Relaxed surfaces of YPS4 (I41/acd)

Miller indices refer to the conventional cell with roughly a = 10.7 Å, c = 19.0 Å. A slab's termination, or an adsorbate's site, needn't be the most stable one. Unless it was free, the lattice is the bulk crystal's, which may come from another functional.

A (112) slab (16 P, 64 S and 16 Y atoms), relaxed in r2SCAN+rVV10 with the first 64 atoms held:
96
Lattice="12.131 0 0 0 15.0697 0 0 0 30.746" pbc="T T F"
S 11.891 4.315 11.746
S 5.826 10.754 11.746
P 1.561 3.485 12.199
P 7.626 11.585 12.199
S 7.618 1.503 12.321
S 1.553 13.567 12.321
Y 10.484 1.884 12.42
Y 4.418 5.651 12.42
Y 10.484 9.419 12.42
Y 4.418 13.186 12.42
S 1.218 1.503 12.52
S 7.284 13.567 12.52
P 7.276 3.485 12.642
P 1.21 11.585 12.642
S 9.076 4.315 13.095
S 3.011 10.754 13.095
S 6.463 7.353 13.555
S 0.398 7.717 13.555
S 4.083 0.548 13.945
S 2.372 4.248 13.901
S 8.437 10.821 13.901
S 10.149 14.522 13.945
S 5.99 3.949 14.152
S 12.056 11.12 14.152
S 3.444 7.054 14.751
S 9.51 8.016 14.751
S 11.235 2.265 15.187
P 11.352 7.253 15.152
P 5.286 7.817 15.152
S 5.17 12.805 15.187
Y 2.078 1.884 15.373
Y 8.144 5.651 15.373
Y 2.078 9.419 15.373
Y 8.144 13.186 15.373
P 11.001 0.282 15.594
S 11.118 5.27 15.559
S 5.052 9.799 15.559
P 4.936 14.787 15.594
S 6.778 0.481 15.995
S 0.712 14.589 15.995
S 4.232 3.586 16.594
S 10.297 11.484 16.594
S 7.85 3.287 16.845
S 6.139 6.987 16.801
S 0.073 8.083 16.801
S 1.785 11.783 16.845
S 3.759 0.182 17.191
S 9.824 14.888 17.191
S 1.146 3.22 17.651
S 7.211 11.85 17.651
P 2.946 4.05 18.104
P 9.012 11.02 18.104
S 9.004 6.032 18.226
S 2.938 9.038 18.226
Y 5.804 1.884 18.326
Y 11.869 5.651 18.326
Y 5.804 9.419 18.326
Y 11.869 13.186 18.326
S 2.604 6.032 18.425
S 8.669 9.038 18.425
P 8.661 4.05 18.547
P 2.596 11.02 18.547
S 10.462 3.22 19
S 4.396 11.85 19
S 5.016 0.662 7.784
S 11.081 14.407 7.784
S 1.905 0.775 8.942
S 7.97 14.294 8.942
P 9.811 0.002 9.216
P 3.746 15.068 9.216
S 9.59 2.056 9.43
S 3.525 13.014 9.43
Y 6.814 1.491 9.654
Y 0.749 13.578 9.654
S 2.971 4.044 10.801
S 9.036 11.025 10.801
S 6.47 4.271 10.904
S 0.405 10.799 10.904
S 4.619 0.56 11
S 10.684 14.509 11
S 5.603 6.975 19.746
S 11.668 8.095 19.746
S 3.751 3.264 19.842
S 9.817 11.806 19.842
S 7.251 3.49 19.945
S 1.185 11.579 19.945
Y 3.408 6.044 21.092
Y 9.473 9.026 21.092
S 0.632 5.479 21.316
S 6.697 9.591 21.316
P 0.411 7.533 21.53
P 6.476 7.537 21.53
S 8.317 6.759 21.804
S 2.251 8.31 21.804
S 5.206 6.873 22.962
S 11.271 8.197 22.962

A (112) slab (16 P, 64 S and 16 Y atoms), relaxed in r2SCAN+rVV10 with the first 50 atoms held:
96
Lattice="12.131 0 0 0 15.0697 0 0 0 30.746" pbc="T T F"
S 5.016 0.662 6.534
S 11.081 14.407 6.534
S 1.905 0.775 7.692
S 7.97 14.294 7.692
P 9.811 0.002 7.966
P 3.746 15.068 7.966
S 9.59 2.056 8.18
S 3.525 13.014 8.18
Y 6.814 1.491 8.404
Y 0.749 13.578 8.404
S 2.971 4.044 9.551
S 9.036 11.025 9.551
S 4.619 0.56 9.75
S 6.47 4.271 9.654
S 0.405 10.799 9.654
S 10.684 14.509 9.75
S 11.891 4.315 10.496
S 5.826 10.754 10.496
P 1.561 3.485 10.949
P 7.626 11.585 10.949
S 7.618 1.503 11.071
S 1.553 13.567 11.071
Y 10.484 1.884 11.17
Y 4.418 5.651 11.17
Y 10.484 9.419 11.17
Y 4.418 13.186 11.17
S 1.218 1.503 11.27
S 7.284 13.567 11.27
P 7.276 3.485 11.392
P 1.21 11.585 11.392
S 9.076 4.315 11.845
S 3.011 10.754 11.845
S 6.463 7.353 12.305
S 0.398 7.717 12.305
S 4.083 0.548 12.695
S 2.372 4.248 12.651
S 8.437 10.821 12.651
S 10.149 14.522 12.695
S 5.99 3.949 12.902
S 12.056 11.12 12.902
S 3.444 7.054 13.501
S 9.51 8.016 13.501
S 11.235 2.265 13.937
P 11.352 7.253 13.902
P 5.286 7.817 13.902
S 5.17 12.805 13.937
Y 2.078 1.884 14.123
Y 8.144 5.651 14.123
Y 2.078 9.419 14.123
Y 8.144 13.186 14.123
S 11.127 5.28 14.324
S 5.062 9.79 14.324
P 10.986 0.282 14.365
P 4.92 14.787 14.365
S 6.782 0.477 14.763
S 0.717 14.593 14.763
S 4.118 3.778 15.251
S 10.183 11.291 15.251
S 8.083 3.234 15.475
S 6.128 6.953 15.515
S 0.063 8.117 15.515
S 2.017 11.836 15.475
S 3.798 0.292 15.994
S 9.864 14.777 15.994
S 1.154 3.116 16.505
S 7.22 11.954 16.505
Y 5.806 2.287 16.66
Y 11.872 12.783 16.66
P 2.899 4.072 16.884
S 8.937 6.001 16.944
S 2.871 9.069 16.944
P 8.965 10.998 16.884
S 2.475 6.059 17.034
S 8.54 9.01 17.034
Y 11.768 5.6 17.152
Y 5.702 9.47 17.152
P 8.708 3.986 17.312
P 2.643 11.083 17.312
S 10.493 3.289 17.872
S 4.428 11.78 17.872
S 5.53 6.98 18.445
S 11.596 8.09 18.445
S 3.839 3.402 18.563
S 7.229 3.475 18.596
S 1.163 11.595 18.596
S 9.904 11.667 18.563
Y 3.295 6.127 19.74
Y 9.36 8.943 19.74
S 0.558 5.496 20.04
S 6.623 9.574 20.04
P 6.368 7.517 20.253
P 0.303 7.553 20.253
S 8.188 6.709 20.548
S 2.123 8.361 20.548
S 5.063 6.893 21.663
S 11.129 8.176 21.663

A (112) slab with CO added as an adsorbate (1 C, 1 O, 16 P, 64 S and 16 Y atoms), relaxed in r2SCAN+rVV10 with the first 50 atoms held:
98
Lattice="12.131 0 0 0 15.0697 0 0 0 30.746" pbc="T T F"
S 5.016 0.662 6.534
S 11.081 14.407 6.534
S 1.905 0.775 7.692
S 7.97 14.294 7.692
P 9.811 0.002 7.966
P 3.746 15.068 7.966
S 9.59 2.056 8.18
S 3.525 13.014 8.18
Y 6.814 1.491 8.404
Y 0.749 13.578 8.404
S 2.971 4.044 9.551
S 9.036 11.025 9.551
S 4.619 0.56 9.75
S 6.47 4.271 9.654
S 0.405 10.799 9.654
S 10.684 14.509 9.75
S 11.891 4.315 10.496
S 5.826 10.754 10.496
P 1.561 3.485 10.949
P 7.626 11.585 10.949
S 7.618 1.503 11.071
S 1.553 13.567 11.071
Y 10.484 1.884 11.17
Y 4.418 5.651 11.17
Y 10.484 9.419 11.17
Y 4.418 13.186 11.17
S 1.218 1.503 11.27
S 7.284 13.567 11.27
P 7.276 3.485 11.392
P 1.21 11.585 11.392
S 9.076 4.315 11.845
S 3.011 10.754 11.845
S 6.463 7.353 12.305
S 0.398 7.717 12.305
S 4.083 0.548 12.695
S 2.372 4.248 12.651
S 8.437 10.821 12.651
S 10.149 14.522 12.695
S 5.99 3.949 12.902
S 12.056 11.12 12.902
S 3.444 7.054 13.501
S 9.51 8.016 13.501
S 11.235 2.265 13.937
P 11.352 7.253 13.902
P 5.286 7.817 13.902
S 5.17 12.805 13.937
Y 2.078 1.884 14.123
Y 8.144 5.651 14.123
Y 2.078 9.419 14.123
Y 8.144 13.186 14.123
S 11.127 5.279 14.324
S 5.067 9.79 14.322
P 10.978 0.283 14.367
P 4.917 14.786 14.365
S 6.777 0.477 14.764
S 0.712 14.597 14.772
S 4.119 3.773 15.252
S 10.176 11.319 15.26
S 8.081 3.234 15.476
S 6.128 6.95 15.516
S 0.062 8.116 15.517
S 2.033 11.83 15.493
S 3.795 0.29 15.997
S 9.84 14.791 15.982
S 1.151 3.113 16.5
S 7.215 11.96 16.519
Y 5.806 2.28 16.66
Y 11.899 12.795 16.702
P 2.899 4.063 16.885
S 8.937 5.999 16.948
S 2.888 9.041 16.931
P 8.965 11.009 16.889
S 2.479 6.05 17.036
S 8.548 9.016 17.03
Y 11.769 5.6 17.148
Y 5.716 9.462 17.151
P 8.705 3.985 17.312
P 2.651 11.049 17.32
S 10.492 3.288 17.873
S 4.427 11.754 17.898
C 0.187 14.795 18.343
S 5.538 6.969 18.445
S 11.605 8.082 18.445
S 3.832 3.385 18.565
S 7.228 3.469 18.597
S 1.164 11.518 18.61
S 9.897 11.662 18.582
O 0.417 0.567 19.048
Y 3.301 6.119 19.739
Y 9.365 8.935 19.734
S 0.563 5.486 20.04
S 6.63 9.56 20.043
P 0.309 7.544 20.254
P 6.377 7.502 20.254
S 8.198 6.698 20.55
S 2.13 8.349 20.554
S 5.072 6.877 21.663
S 11.134 8.171 21.662

A (112) slab (16 P, 64 S and 16 Y atoms), relaxed in HSE06+D4 with the first 50 atoms held:
96
Lattice="12.131 0 0 0 15.0697 0 0 0 30.746" pbc="T T F"
S 5.016 0.662 6.534
S 11.081 14.407 6.534
S 1.905 0.775 7.692
S 7.97 14.294 7.692
P 9.811 0.002 7.966
P 3.746 15.068 7.966
S 9.59 2.056 8.18
S 3.525 13.014 8.18
Y 6.814 1.491 8.404
Y 0.749 13.578 8.404
S 2.971 4.044 9.551
S 9.036 11.025 9.551
S 4.619 0.56 9.75
S 6.47 4.271 9.654
S 0.405 10.799 9.654
S 10.684 14.509 9.75
S 11.891 4.315 10.496
S 5.826 10.754 10.496
P 1.561 3.485 10.949
P 7.626 11.585 10.949
S 7.618 1.503 11.071
S 1.553 13.567 11.071
Y 10.484 1.884 11.17
Y 4.418 5.651 11.17
Y 10.484 9.419 11.17
Y 4.418 13.186 11.17
S 1.218 1.503 11.27
S 7.284 13.567 11.27
P 7.276 3.485 11.392
P 1.21 11.585 11.392
S 9.076 4.315 11.845
S 3.011 10.754 11.845
S 6.463 7.353 12.305
S 0.398 7.717 12.305
S 4.083 0.548 12.695
S 2.372 4.248 12.651
S 8.437 10.821 12.651
S 10.149 14.522 12.695
S 5.99 3.949 12.902
S 12.056 11.12 12.902
S 3.444 7.054 13.501
S 9.51 8.016 13.501
S 11.235 2.265 13.937
P 11.352 7.253 13.902
P 5.286 7.817 13.902
S 5.17 12.805 13.937
Y 2.078 1.884 14.123
Y 8.144 5.651 14.123
Y 2.078 9.419 14.123
Y 8.144 13.186 14.123
S 11.122 5.285 14.31
S 5.057 9.785 14.31
P 10.989 0.284 14.351
P 4.924 14.786 14.351
S 6.78 0.474 14.743
S 0.715 14.596 14.743
S 4.109 3.786 15.205
S 10.174 11.284 15.205
S 8.088 3.235 15.434
S 2.023 11.835 15.434
S 6.132 6.953 15.502
S 0.067 8.117 15.502
S 3.807 0.31 15.971
S 9.873 14.76 15.971
S 1.153 3.142 16.461
S 7.218 11.928 16.461
Y 5.806 2.308 16.605
Y 11.871 12.762 16.605
P 2.895 4.095 16.827
P 8.961 10.975 16.827
S 8.934 6.002 16.897
S 2.868 9.068 16.897
S 2.464 6.074 16.976
S 8.53 8.996 16.976
Y 11.763 5.611 17.102
Y 5.697 9.459 17.102
P 8.709 3.994 17.258
P 2.644 11.076 17.258
S 10.495 3.306 17.814
S 4.43 11.763 17.814
S 5.517 6.979 18.379
S 11.582 8.09 18.379
S 3.843 3.435 18.497
S 7.227 3.488 18.533
S 1.162 11.582 18.533
S 9.909 11.635 18.497
Y 3.281 6.145 19.663
Y 9.346 8.925 19.663
S 0.555 5.507 19.957
S 6.62 9.562 19.957
P 6.357 7.514 20.175
P 0.291 7.555 20.175
S 8.171 6.704 20.466
S 2.105 8.366 20.466
S 5.047 6.902 21.579
S 11.113 8.168 21.579

A (112) slab with CO added as an adsorbate (1 C, 1 O, 16 P, 64 S and 16 Y atoms), relaxed in HSE06+D4 with the first 50 atoms held:
98
Lattice="12.131 0 0 0 15.0697 0 0 0 30.746" pbc="T T F"
S 5.016 0.662 6.534
S 11.081 14.407 6.534
S 1.905 0.775 7.692
S 7.97 14.294 7.692
P 9.811 0.002 7.966
P 3.746 15.068 7.966
S 9.59 2.056 8.18
S 3.525 13.014 8.18
Y 6.814 1.491 8.404
Y 0.749 13.578 8.404
S 2.971 4.044 9.551
S 9.036 11.025 9.551
S 4.619 0.56 9.75
S 6.47 4.271 9.654
S 0.405 10.799 9.654
S 10.684 14.509 9.75
S 11.891 4.315 10.496
S 5.826 10.754 10.496
P 1.561 3.485 10.949
P 7.626 11.585 10.949
S 7.618 1.503 11.071
S 1.553 13.567 11.071
Y 10.484 1.884 11.17
Y 4.418 5.651 11.17
Y 10.484 9.419 11.17
Y 4.418 13.186 11.17
S 1.218 1.503 11.27
S 7.284 13.567 11.27
P 7.276 3.485 11.392
P 1.21 11.585 11.392
S 9.076 4.315 11.845
S 3.011 10.754 11.845
S 6.463 7.353 12.305
S 0.398 7.717 12.305
S 4.083 0.548 12.695
S 2.372 4.248 12.651
S 8.437 10.821 12.651
S 10.149 14.522 12.695
S 5.99 3.949 12.902
S 12.056 11.12 12.902
S 3.444 7.054 13.501
S 9.51 8.016 13.501
S 11.235 2.265 13.937
P 11.352 7.253 13.902
P 5.286 7.817 13.902
S 5.17 12.805 13.937
Y 2.078 1.884 14.123
Y 8.144 5.651 14.123
Y 2.078 9.419 14.123
Y 8.144 13.186 14.123
S 11.123 5.284 14.31
S 5.063 9.785 14.309
P 10.982 0.285 14.352
P 4.921 14.784 14.351
S 6.776 0.474 14.743
S 0.71 14.601 14.751
S 4.109 3.78 15.207
S 10.171 11.314 15.219
S 8.088 3.233 15.434
S 6.131 6.951 15.502
S 0.066 8.115 15.503
S 2.036 11.831 15.453
S 3.804 0.307 15.973
S 9.849 14.775 15.958
S 1.151 3.139 16.458
S 7.216 11.934 16.476
Y 5.806 2.301 16.605
Y 11.898 12.779 16.653
P 2.896 4.086 16.829
P 8.963 10.986 16.834
S 8.933 5.999 16.9
S 2.885 9.042 16.884
S 2.469 6.064 16.978
S 8.539 9.002 16.972
Y 11.765 5.611 17.099
Y 5.711 9.452 17.102
P 8.707 3.991 17.258
P 2.65 11.043 17.266
S 10.494 3.306 17.815
S 4.428 11.739 17.838
C 0.208 14.79 18.304
S 5.522 6.969 18.381
S 11.59 8.081 18.381
S 3.839 3.419 18.5
S 7.228 3.481 18.534
S 1.163 11.504 18.548
S 9.903 11.628 18.519
O 0.44 0.564 18.996
Y 3.286 6.136 19.665
Y 9.349 8.917 19.659
S 0.559 5.496 19.957
S 6.626 9.55 19.962
P 0.294 7.544 20.177
P 6.362 7.502 20.177
S 8.176 6.693 20.469
S 2.109 8.353 20.473
S 5.052 6.889 21.582
S 11.115 8.157 21.58
